Relaxed crystal structures

AlPS4 (P222), relaxed in r2SCAN+D4:
{"group": "P222", "cell": {"a": 5.636, "b": 5.639, "c": 9.646}, "sites": [["Al", "1a", 0, 0, 0], ["Al", "1f", 0.5, 0, 0.5], ["P", "1b", 0.5, 0, 0], ["P", "1h", 0.5, 0.5, 0.5], ["S", "4u", 0.2751, 0.2067, 0.8829], ["S", "4u", 0.2901, 0.2761, 0.3849]]}

GaPO4 (C2221), relaxed in r2SCAN+D4:
{"group": "C222_1", "cell": {"a": 6.908, "b": 6.863, "c": 6.772}, "sites": [["Ga", "4b", 0, 0.1783, 0.25], ["P", "4a", 0.3259, 0, 0], ["O", "8c", 0.2031, 0.0207, 0.1877], ["O", "8c", 0.4533, 0.181, 0.9727]]}

GaPO4 (Cmcm), relaxed in r2SCAN+D4:
{"group": "Cmcm", "cell": {"a": 5.182, "b": 7.636, "c": 6.17}, "sites": [["Ga", "4a", 0, 0, 0], ["P", "4c", 0, 0.349, 0.25], ["O", "8f", 0, 0.2424, 0.0439], ["O", "8g", 0.2453, 0.4692, 0.25]]}

YPO4 (I41/amd), relaxed in r2SCAN+D4:
{"group": "I4_1/amd", "origin": 2, "cell": {"a": 6.882, "c": 6.017}, "sites": [["Y", "4a", 0, 0.75, 0.125], ["P", "4b", 0, 0.25, 0.375], ["O", "16h", 0, 0.075, 0.2156]]}

LuPO4 (I41/amd), relaxed in r2SCAN+D4:
{"group": "I4_1/amd", "origin": 2, "cell": {"a": 6.776, "c": 5.946}, "sites": [["Lu", "4a", 0, 0.75, 0.125], ["P", "4b", 0, 0.25, 0.375], ["O", "16h", 0, 0.073, 0.2129]]}

ScPO4 (Cmcm), relaxed in r2SCAN+D4:
{"group": "Cmcm", "cell": {"a": 5.285, "b": 7.953, "c": 6.648}, "sites": [["Sc", "4a", 0, 0, 0], ["P", "4c", 0, 0.3541, 0.25], ["O", "8f", 0, 0.2502, 0.0593], ["O", "8g", 0.2412, 0.468, 0.25]]}

ScPS4 (C2/m), relaxed in r2SCAN+D4:
{"group": "C2/m", "cell": {"a": 11.098, "b": 7.757, "c": 6.353, "beta": 92.13}, "sites": [["Sc", "4g", 0, 0.2539, 0], ["P", "4i", 0.3016, 0, 0.1754], ["S", "8j", 0.3679, 0.2157, 0.3135], ["S", "4i", 0.1132, 0, 0.2006], ["S", "4i", 0.3555, 0, 0.8674]]}

ZrPO3N (Ima2), relaxed in r2SCAN+D4:
{"group": "Ima2", "cell": {"a": 6.67, "b": 5.848, "c": 6.644}, "sites": [["Zr", "4b", 0.25, 0.3672, 0.75], ["P", "4b", 0.25, 0.6233, 0.2341], ["N", "4b", 0.25, 0.441, 0.062], ["O", "4b", 0.25, 0.4696, 0.4259], ["O", "8c", 0.4261, 0.7998, 0.2431]]}

ZrPO3N (Cc), relaxed in r2SCAN+D4:
{"group": "Cc", "cell": {"a": 5.855, "b": 9.426, "c": 5.588, "beta": 122.42}, "sites": [["Zr", "4a", 0.255, 0.1326, 0.75], ["P", "4a", 0.7588, 0.8733, 0.2326], ["N", "4a", 0.8471, 0.7847, 0.0581], ["O", "4a", 1.0148, 0.9665, 0.4198], ["O", "4a", 0.6845, 0.7876, 0.4206], ["O", "4a", 0.4951, 0.9638, 0.0664]]}

ZrPO3N (C2/m), relaxed in r2SCAN+D4:
{"group": "I2/m", "cell": {"a": 6.638, "b": 6.658, "c": 5.865, "beta": 88.65}, "sites": [["Zr", "4i", 0.7648, 0, 0.1161], ["P", "4i", 0.2472, 0, 0.3739], ["N", "4i", 0.0679, 0, 0.2051], ["O", "4i", 0.4342, 0, 0.2082], ["O", "8j", 0.2543, 0.177, 0.5483]]}

TiPO3N (Ama2), relaxed in r2SCAN+D4:
{"group": "Ama2", "cell": {"a": 6.193, "b": 7.85, "c": 5.291}, "sites": [["Ti", "4a", 0, 0, 0.98], ["P", "4b", 0.25, 0.3534, 0.0103], ["O", "8c", 0.0486, 0.2405, 0.0119], ["N", "4b", 0.25, 0.4734, 0.2602], ["O", "4b", 0.25, 0.4652, 0.7672]]}
